Relaxed structures from a DFT study of Co on W's site at the 1/2⟨111⟩ screw dislocation in W (Im-3m)

They can include metastable forms and reference structures, such as a clean host or a free molecule. Learned potentials proposed many of the starting structures, and made any amorphous part.

The defect in the dipole's cell (CoW692, net moment 0.9 μB), relaxed in PBEsol with the first 510 atoms held:
693
Lattice="27.0911 -24.573 1.3645 27.0911 24.573 -1.3645 0 0 8.1959" pbc="T T T"
W 27.739 21.22 -1.048
W 14.846 12.286 -0.56
W 38.057 12.286 -0.622
W 18.725 10.058 -0.394
W 34.188 10.056 -0.444
W 18.725 14.513 -0.394
W 34.188 14.516 -0.444
W 18.73 5.598 -0.292
W 22.596 7.825 -0.271
W 30.321 7.82 -0.297
W 26.46 10.053 -0.285
W 22.595 12.285 -0.315
W 30.324 12.285 -0.341
W 26.46 14.517 -0.285
W 22.596 16.746 -0.27
W 30.321 16.75 -0.297
W 30.312 3.35 -0.165
W 26.457 5.587 -0.202
W 26.457 18.983 -0.201
W 30.312 21.222 -0.164
W 18.73 1.13 -0.056
W 9.648 3.382 -0.082
W 22.593 3.359 -0.137
W 26.447 1.117 -0.048
W 26.448 23.455 -0.047
W 9.663 7.834 0.073
W 18.719 -3.354 0.215
W 14.889 -1.138 0.218
W 13.558 5.616 0.33
W 13.552 10.061 0.293
W 4.501 -1.111 0.377
W 36.767 14.515 0.355
W 14.84 -5.6 0.491
W 8.349 1.134 0.536
W 17.436 7.83 0.506
W 32.897 7.823 0.546
W 17.432 12.285 0.46
W 32.9 12.285 0.502
W 32.897 16.749 0.546
W 38.052 -10.062 0.614
W 4.494 3.365 0.618
W 21.306 10.056 0.584
W 29.036 10.053 0.603
W 25.172 12.285 0.616
W 21.306 14.514 0.584
W 29.035 14.518 0.603
W 13.577 1.143 0.677
W 17.444 3.369 0.681
W 21.307 5.595 0.679
W 29.031 5.586 0.688
W 25.172 7.822 0.658
W 25.172 16.748 0.659
W 29.031 18.985 0.689
W 10.966 -7.831 0.756
W 10.956 -3.378 0.835
W 25.167 3.355 0.781
W 25.166 21.217 0.783
W 21.302 1.125 0.865
W 29.02 1.113 0.852
W 8.365 5.604 0.854
W 7.092 -5.594 1.009
W 29.011 -3.359 1.044
W 17.446 -1.116 1.026
W 25.157 -1.118 0.955
W 25.147 -18.984 1.107
W 25.147 -5.588 1.108
W 21.292 -3.351 1.072
W 12.257 3.415 1.137
W 12.257 7.837 1.137
W 32.874 -18.973 1.198
W 29.008 -16.746 1.177
W 25.144 -14.517 1.191
W 21.28 -12.286 1.248
W 29.009 -12.286 1.222
W 25.144 -10.054 1.192
W 21.283 -7.821 1.204
W 29.009 -7.825 1.177
W 32.874 -5.599 1.199
W 7.067 -1.116 1.246
W 32.879 -14.514 1.3
W 32.879 -10.059 1.301
W 17.422 -5.593 1.263
W 16.141 10.059 1.327
W 35.477 12.286 1.317
W 16.141 14.512 1.328
W 17.416 -10.056 1.35
W 13.556 -3.378 1.437
W 3.211 1.126 1.408
W 16.149 5.603 1.419
W 35.476 16.746 1.351
W 13.547 -12.287 1.528
W 36.758 -12.287 1.467
W 13.547 -7.831 1.515
W 20.017 7.828 1.501
W 23.884 10.054 1.53
W 31.611 10.053 1.461
W 20.015 12.285 1.454
W 27.748 12.285 1.518
W 23.884 14.516 1.531
W 31.611 14.518 1.461
W 10.935 1.141 1.594
W 7.069 3.37 1.591
W 23.882 5.591 1.617
W 31.605 5.588 1.551
W 27.747 7.82 1.56
W 27.747 16.75 1.561
W 23.882 18.98 1.618
W 31.605 18.983 1.552
W 40.643 -10.062 1.658
W 16.163 1.133 1.737
W 20.019 3.365 1.655
W 27.739 3.351 1.683
W 27.739 21.22 1.684
W 9.673 -5.6 1.781
W 23.876 1.121 1.778
W 27.728 -23.452 1.859
W 20.012 -1.111 1.896
W 27.729 -1.121 1.861
W 10.956 5.617 1.943
W 27.721 -18.98 2.021
W 27.722 -5.591 2.021
W 23.865 -3.352 1.955
W 31.585 -3.365 1.984
W 23.857 -16.751 2.078
W 31.587 -16.744 2.137
W 27.72 -14.516 2.108
W 23.856 -12.286 2.12
W 27.72 -10.055 2.108
W 23.857 -7.821 2.079
W 31.587 -7.828 2.138
W 19.999 -5.588 2.088
W 5.793 -3.355 2.058
W 16.145 -3.365 2.138
W 9.624 -1.138 2.056
W 38.057 12.286 2.11
W 31.589 -12.286 2.185
W 19.993 -10.054 2.177
W 1.929 -1.114 2.218
W 14.85 7.834 2.201
W 14.846 12.286 2.172
W 35.463 -14.513 2.311
W 16.127 -12.286 2.321
W 35.463 -10.06 2.311
W 16.128 -7.826 2.288
W 5.783 1.13 2.329
W 18.725 10.058 2.338
W 34.188 10.056 2.288
W 18.725 14.513 2.338
W 34.188 14.516 2.288
W 14.865 3.382 2.354
W 18.73 5.598 2.44
W 30.321 7.82 2.435
W 26.46 10.053 2.447
W 22.595 12.285 2.417
W 30.324 12.285 2.391
W 26.46 14.517 2.447
W 30.321 16.75 2.435
W 39.348 -12.287 2.501
W 12.256 -10.059 2.502
W 12.257 -5.603 2.502
W 12.258 -1.144 2.499
W 26.457 5.587 2.53
W 22.596 7.825 2.461
W 22.596 16.746 2.462
W 26.457 18.983 2.531
W 9.648 3.382 2.65
W 22.593 3.359 2.595
W 30.312 3.35 2.567
W 30.312 21.222 2.568
W 18.73 1.13 2.676
W 26.447 1.117 2.684
W 26.448 23.455 2.685
W 22.584 -1.114 2.787
W 30.302 -1.126 2.774
W 9.663 7.834 2.805
W 26.437 -21.217 2.856
W 8.368 -3.366 2.867
W 18.719 -3.354 2.947
W 26.438 -3.355 2.857
W 30.297 -18.976 2.959
W 26.432 -16.749 2.979
W 22.568 -14.518 3.035
W 26.432 -12.285 3.023
W 22.568 -10.053 3.035
W 26.432 -7.823 2.98
W 22.573 -5.587 2.95
W 30.297 -5.596 2.959
W 14.889 -1.138 2.95
W 13.552 10.061 3.025
W 34.168 -16.743 3.132
W 30.298 -14.515 3.054
W 18.704 -12.286 3.137
W 30.298 -10.057 3.055
W 18.707 -7.823 3.093
W 34.168 -7.831 3.133
W 4.501 -1.111 3.109
W 13.558 5.616 3.062
W 36.767 14.515 3.087
W 34.172 -12.286 3.178
W 14.84 -5.6 3.223
W 17.436 7.83 3.238
W 17.432 12.285 3.192
W 32.9 12.285 3.234
W 38.052 -14.512 3.345
W 14.837 -10.058 3.283
W 38.052 -10.062 3.346
W 8.349 1.134 3.268
W 32.897 7.823 3.278
W 21.306 10.056 3.316
W 29.036 10.053 3.335
W 25.172 12.285 3.348
W 21.306 14.514 3.316
W 29.035 14.518 3.335
W 32.897 16.749 3.278
W 13.577 1.143 3.409
W 4.494 3.365 3.35
W 17.444 3.369 3.413
W 21.307 5.595 3.411
W 29.031 5.586 3.42
W 25.172 7.822 3.39
W 25.172 16.748 3.391
W 29.031 18.985 3.421
W 10.966 -7.831 3.488
W 25.167 3.355 3.513
W 25.166 21.217 3.515
W 10.956 -3.378 3.567
W 21.302 1.125 3.597
W 29.02 1.113 3.584
W 8.365 5.604 3.586
W 7.092 -5.594 3.741
W 25.157 -1.118 3.687
W 29.011 -21.213 3.774
W 25.147 -18.984 3.839
W 25.147 -5.588 3.84
W 21.292 -3.351 3.804
W 29.011 -3.359 3.776
W 17.446 -1.116 3.758
W 32.874 -18.973 3.93
W 29.008 -16.746 3.909
W 25.144 -14.517 3.923
W 25.144 -10.054 3.924
W 21.283 -7.821 3.936
W 29.009 -7.825 3.909
W 32.874 -5.599 3.931
W 12.257 3.415 3.869
W 12.257 7.837 3.869
W 32.879 -14.514 4.032
W 21.28 -12.286 3.98
W 29.009 -12.286 3.954
W 32.879 -10.059 4.033
W 17.422 -5.593 3.995
W 7.067 -1.116 3.978
W 35.477 12.286 4.049
W 17.416 -10.056 4.082
W 3.211 1.126 4.14
W 16.141 10.059 4.059
W 16.141 14.512 4.06
W 35.476 16.746 4.083
W 36.758 -12.287 4.199
W 13.547 -7.831 4.247
W 13.556 -3.378 4.169
W 16.149 5.603 4.151
W 20.017 7.828 4.233
W 31.611 10.053 4.193
W 20.015 12.285 4.186
W 31.611 14.518 4.193
W 13.547 -12.287 4.26
W 10.935 1.141 4.326
W 7.069 3.37 4.323
W 23.882 5.591 4.349
W 31.605 5.588 4.283
W 27.747 7.82 4.292
W 23.884 10.054 4.262
W 27.748 12.285 4.25
W 23.884 14.516 4.263
W 27.747 16.75 4.293
W 31.605 18.983 4.283
W 40.643 -10.062 4.39
W 20.019 3.365 4.387
W 27.739 3.351 4.415
W 23.882 18.98 4.35
W 27.739 21.22 4.416
W 9.673 -5.6 4.513
W 16.163 1.133 4.469
W 23.876 1.121 4.51
W 27.728 -23.452 4.591
W 20.012 -1.111 4.628
W 27.729 -1.121 4.593
W 23.865 -3.352 4.687
W 31.585 -3.365 4.716
W 10.956 5.617 4.675
W 27.721 -18.98 4.753
W 23.857 -16.751 4.81
W 27.72 -14.516 4.84
W 27.72 -10.055 4.84
W 23.857 -7.821 4.811
W 19.999 -5.588 4.82
W 27.722 -5.591 4.753
W 5.793 -3.355 4.79
W 9.624 -1.138 4.788
W 38.057 12.286 4.842
W 31.587 -16.744 4.869
W 23.856 -12.286 4.852
W 31.589 -12.286 4.917
W 19.993 -10.054 4.909
W 31.587 -7.828 4.87
W 16.145 -3.365 4.87
W 14.85 7.834 4.933
W 14.846 12.286 4.904
W 35.463 -14.513 5.043
W 35.463 -10.06 5.043
W 16.128 -7.827 5.02
W 1.929 -1.114 4.95
W 34.188 10.056 5.02
W 34.188 14.516 5.02
W 16.127 -12.286 5.053
W 5.783 1.13 5.061
W 14.865 3.382 5.086
W 18.725 10.058 5.07
W 22.595 12.285 5.149
W 30.324 12.285 5.123
W 18.725 14.513 5.07
W 39.348 -12.287 5.233
W 12.256 -10.059 5.234
W 12.257 -5.603 5.234
W 12.258 -1.144 5.231
W 18.73 5.598 5.172
W 22.596 7.825 5.193
W 30.321 7.82 5.167
W 26.46 10.053 5.179
W 26.46 14.517 5.179
W 22.596 16.746 5.194
W 30.321 16.75 5.167
W 22.593 3.359 5.327
W 30.312 3.35 5.299
W 26.457 5.587 5.262
W 26.457 18.983 5.263
W 30.312 21.222 5.3
W 18.73 1.13 5.408
W 26.447 1.117 5.416
W 9.648 3.382 5.382
W 26.448 23.455 5.417
W 22.584 -1.114 5.519
W 30.302 -1.126 5.506
W 9.663 7.834 5.537
W 26.437 -21.217 5.588
W 8.368 -3.366 5.599
W 26.438 -3.355 5.589
W 30.297 -18.976 5.691
W 26.432 -16.749 5.711
W 26.432 -7.823 5.712
W 22.573 -5.587 5.682
W 30.297 -5.596 5.691
W 18.719 -3.354 5.679
W 14.889 -1.138 5.682
W 22.568 -14.518 5.767
W 30.298 -14.515 5.786
W 26.432 -12.285 5.755
W 22.568 -10.053 5.767
W 30.298 -10.057 5.786
W 18.707 -7.823 5.825
W 4.501 -1.111 5.841
W 13.558 5.616 5.794
W 13.552 10.061 5.757
W 36.767 14.515 5.819
W 34.168 -16.743 5.864
W 18.704 -12.286 5.869
W 34.172 -12.286 5.91
W 34.168 -7.831 5.865
W 17.432 12.285 5.924
W 14.837 -10.058 6.015
W 14.84 -5.6 5.955
W 8.349 1.134 6
W 17.436 7.83 5.97
W 32.897 7.823 6.01
W 21.306 10.056 6.048
W 32.9 12.285 5.966
W 21.306 14.514 6.048
W 32.897 16.749 6.01
W 38.052 -14.512 6.077
W 38.052 -10.062 6.078
W 13.577 1.143 6.141
W 4.494 3.365 6.082
W 17.444 3.369 6.145
W 21.307 5.595 6.143
W 25.172 7.822 6.122
W 29.036 10.053 6.067
W 25.172 12.285 6.08
W 29.035 14.518 6.067
W 25.172 16.748 6.123
W 10.966 -7.831 6.22
W 25.167 3.355 6.245
W 29.031 5.586 6.152
W 29.031 18.985 6.153
W 25.166 21.217 6.247
W 10.956 -3.378 6.299
W 21.302 1.125 6.329
W 29.02 1.113 6.316
W 8.365 5.604 6.318
W 25.157 -1.118 6.419
W 29.011 -21.213 6.506
W 7.092 -5.594 6.473
W 21.292 -3.351 6.536
W 29.011 -3.359 6.508
W 17.446 -1.116 6.49
W 25.147 -18.984 6.571
W 29.008 -16.746 6.641
W 29.009 -7.825 6.641
W 25.147 -5.588 6.572
W 12.257 3.415 6.601
W 12.257 7.837 6.601
W 32.874 -18.973 6.662
W 25.144 -14.517 6.655
W 21.28 -12.286 6.712
W 29.009 -12.286 6.686
W 25.144 -10.054 6.655
W 21.283 -7.821 6.668
W 17.422 -5.593 6.727
W 32.874 -5.599 6.663
W 7.067 -1.116 6.71
W 32.879 -14.514 6.764
W 17.416 -10.056 6.814
W 32.879 -10.059 6.765
W 16.141 10.059 6.791
W 35.477 12.286 6.781
W 16.141 14.512 6.792
W 35.476 16.746 6.815
W 36.758 -12.287 6.931
W 13.556 -3.378 6.901
W 3.211 1.126 6.872
W 16.149 5.603 6.883
W 31.611 10.053 6.925
W 20.015 12.285 6.918
W 31.611 14.518 6.926
W 13.547 -12.287 6.992
W 13.547 -7.831 6.979
W 31.605 5.588 7.015
W 20.017 7.828 6.965
W 27.747 7.82 7.024
W 23.884 10.054 6.994
W 27.748 12.285 6.982
W 23.884 14.516 6.995
W 27.747 16.75 7.025
W 31.605 18.983 7.016
W 40.643 -10.062 7.122
W 10.935 1.141 7.058
W 7.069 3.37 7.055
W 20.019 3.365 7.119
W 27.739 3.351 7.147
W 23.882 5.591 7.081
W 23.882 18.98 7.082
W 9.673 -5.6 7.245
W 16.163 1.133 7.201
W 23.876 1.121 7.242
W 27.728 -23.452 7.323
W 27.729 -1.121 7.325
W 23.865 -3.352 7.419
W 31.585 -3.365 7.448
W 20.012 -1.111 7.36
W 10.956 5.617 7.407
W 27.721 -18.98 7.485
W 23.857 -16.751 7.542
W 23.857 -7.821 7.543
W 27.722 -5.591 7.485
W 5.793 -3.355 7.522
W 9.624 -1.138 7.52
W 31.587 -16.744 7.601
W 27.72 -14.516 7.572
W 23.856 -12.286 7.584
W 31.589 -12.286 7.649
W 19.993 -10.054 7.641
W 27.72 -10.055 7.572
W 31.587 -7.828 7.602
W 19.999 -5.588 7.552
W 16.145 -3.365 7.602
W 1.929 -1.114 7.682
W 14.85 7.834 7.665
W 35.463 -14.513 7.775
W 16.127 -12.286 7.785
W 35.463 -10.06 7.775
W 16.128 -7.827 7.752
W 5.783 1.13 7.793
W 14.865 3.382 7.819
W 39.348 -12.287 7.966
W 12.256 -10.059 7.966
W 12.257 -5.603 7.966
W 12.258 -1.144 7.963
W 30.302 -1.126 8.238
W 26.437 -21.217 8.32
W 8.368 -3.366 8.331
W 26.438 -3.355 8.321
W 22.584 -1.114 8.251
W 30.297 -18.976 8.423
W 26.432 -16.749 8.443
W 26.432 -7.823 8.444
W 22.573 -5.587 8.414
W 30.297 -5.596 8.423
W 22.568 -14.518 8.499
W 30.298 -14.515 8.518
W 26.432 -12.285 8.487
W 22.568 -10.053 8.499
W 30.298 -10.057 8.519
W 34.168 -16.743 8.596
W 18.704 -12.286 8.601
W 34.172 -12.286 8.642
W 18.707 -7.823 8.557
W 34.168 -7.831 8.597
W 14.837 -10.058 8.748
W 38.052 -14.512 8.809
W 29.011 -21.213 9.238
W 44.513 5.59 -0.096
W 40.643 3.344 0.108
W 34.162 -3.369 0.226
W 38.045 -1.151 0.229
W 40.64 7.821 0.162
W 47.103 -3.36 0.278
W 43.23 -1.071 0.314
W 50.965 -1.122 0.41
W 36.767 5.594 0.433
W 36.769 10.054 0.36
W 47.101 1.113 0.529
W 38.05 -5.608 0.567
W 36.713 1.13 0.705
W 32.886 3.352 0.698
W 47.088 5.588 0.726
W 21.304 18.979 0.675
W 41.941 -7.831 0.827
W 43.23 3.348 0.764
W 41.952 -3.365 0.949
W 43.217 7.819 0.931
W 32.876 -1.131 0.966
W 45.817 -5.593 1.061
W 39.348 10.055 1.143
W 21.282 -16.752 1.204
W 49.68 -3.359 1.225
W 39.348 5.598 1.163
W 36.74 -3.38 1.278
W 45.808 -1.124 1.296
W 39.284 1.143 1.272
W 17.414 -14.519 1.353
W 36.755 -7.833 1.435
W 49.67 1.113 1.419
W 35.478 7.823 1.358
W 41.946 1.126 1.524
W 35.459 3.361 1.517
W 20.016 16.747 1.498
W 45.807 3.354 1.583
W 40.649 -5.611 1.681
W 31.593 1.111 1.746
W 44.526 -7.827 1.864
W 40.654 -1.154 1.926
W 35.444 -1.136 1.908
W 41.928 5.582 1.871
W 41.927 10.054 1.923
W 23.865 -21.222 1.955
W 44.522 -3.351 2.017
W 38.061 7.822 2.138
W 19.991 -14.52 2.179
W 35.457 -5.602 2.216
W 48.386 -1.125 2.226
W 38.042 3.376 2.242
W 52.246 1.116 2.32
W 44.511 1.118 2.383
W 48.381 3.349 2.437
W 34.184 5.591 2.384
W 39.348 -7.835 2.495
W 39.344 -3.412 2.481
W 34.161 1.113 2.622
W 44.506 5.58 2.632
W 43.238 -5.6 2.766
W 40.647 3.356 2.837
W 40.638 7.822 2.895
W 22.572 -18.987 2.95
W 34.161 -3.37 2.959
W 47.103 -3.362 3.01
W 38.02 -1.148 2.962
W 18.705 -16.751 3.096
W 43.236 -1.124 3.069
W 50.963 -1.122 3.141
W 36.769 10.054 3.092
W 36.767 5.595 3.168
W 38.045 -5.614 3.3
W 47.088 1.112 3.26
W 36.717 1.133 3.442
W 32.888 3.352 3.431
W 21.305 18.978 3.407
W 43.225 3.341 3.513
W 47.088 5.588 3.456
W 41.941 -7.833 3.559
W 41.952 -3.387 3.682
W 32.876 -1.13 3.699
W 43.217 7.82 3.661
W 45.816 -5.594 3.792
W 21.281 -16.752 3.937
W 39.357 5.581 3.901
W 39.349 10.054 3.875
W 36.739 -3.379 4.012
W 49.681 -3.359 3.957
W 45.804 -1.124 4.03
W 39.326 1.136 3.995
W 17.414 -14.519 4.085
W 49.673 1.113 4.15
W 35.479 7.823 4.09
W 36.754 -7.834 4.167
W 35.465 3.362 4.249
W 20.016 16.746 4.23
W 45.809 3.351 4.311
W 40.646 -5.615 4.412
W 41.953 1.114 4.374
W 31.594 1.111 4.478
W 44.526 -7.828 4.596
W 40.638 -1.196 4.647
W 35.444 -1.134 4.641
W 41.931 5.584 4.604
W 23.863 -21.221 4.686
W 41.928 10.054 4.656
W 44.53 -3.367 4.755
W 19.992 -14.519 4.911
W 35.456 -5.602 4.95
W 38.062 7.822 4.869
W 48.386 -1.125 4.956
W 38.061 3.365 4.975
W 44.518 1.119 5.133
W 52.245 1.117 5.052
W 34.186 5.59 5.117
W 39.347 -7.837 5.229
W 39.339 -3.414 5.219
W 48.381 3.35 5.168
W 34.168 1.114 5.355
W 44.513 5.59 5.363
W 43.236 -5.599 5.502
W 40.691 3.324 5.593
W 40.64 7.821 5.627
W 22.572 -18.986 5.682
W 34.162 -3.369 5.692
W 47.103 -3.36 5.743
W 38.03 -1.124 5.695
W 18.704 -16.754 5.827
W 43.223 -1.12 5.799
W 36.768 10.055 5.824
W 50.964 -1.122 5.874
W 36.771 5.592 5.9
W 38.046 -5.615 6.035
W 47.101 1.113 5.988
W 21.305 18.979 6.139
W 36.74 1.136 6.172
W 32.888 3.352 6.162
W 43.254 3.363 6.242
W 47.09 5.589 6.188
W 41.94 -7.831 6.292
W 41.946 -3.372 6.417
W 32.876 -1.131 6.43
W 43.217 7.819 6.394
W 45.818 -5.595 6.526
W 39.358 5.586 6.626
W 39.349 10.055 6.607
W 21.282 -16.751 6.668
W 36.744 -3.375 6.743
W 49.68 -3.359 6.689
W 39.436 1.126 6.73
W 17.415 -14.518 6.817
W 45.81 -1.12 6.76
W 35.479 7.823 6.822
W 36.755 -7.833 6.9
W 49.672 1.113 6.883
Co 42.145 1.233 7.047
W 35.466 3.359 6.979
W 45.813 3.355 7.045
W 20.016 16.746 6.962
W 40.647 -5.608 7.146
W 31.595 1.111 7.21
W 44.525 -7.827 7.328
W 41.935 5.584 7.336
W 23.864 -21.221 7.418
W 35.45 -1.133 7.372
W 40.698 -1.059 7.386
W 41.928 10.054 7.387
W 44.525 -3.353 7.488
W 19.991 -14.52 7.643
W 38.06 7.824 7.6
W 35.456 -5.602 7.681
W 48.386 -1.125 7.689
W 38.051 3.363 7.703
W 52.245 1.117 7.784
W 34.185 5.589 7.848
W 39.358 -3.395 7.948
W 44.544 1.132 7.851
W 48.382 3.351 7.901
W 39.348 -7.835 7.961
W 34.16 1.114 8.083
W 43.237 -5.596 8.231
W 22.573 -18.986 8.414
W 18.705 -16.752 8.56
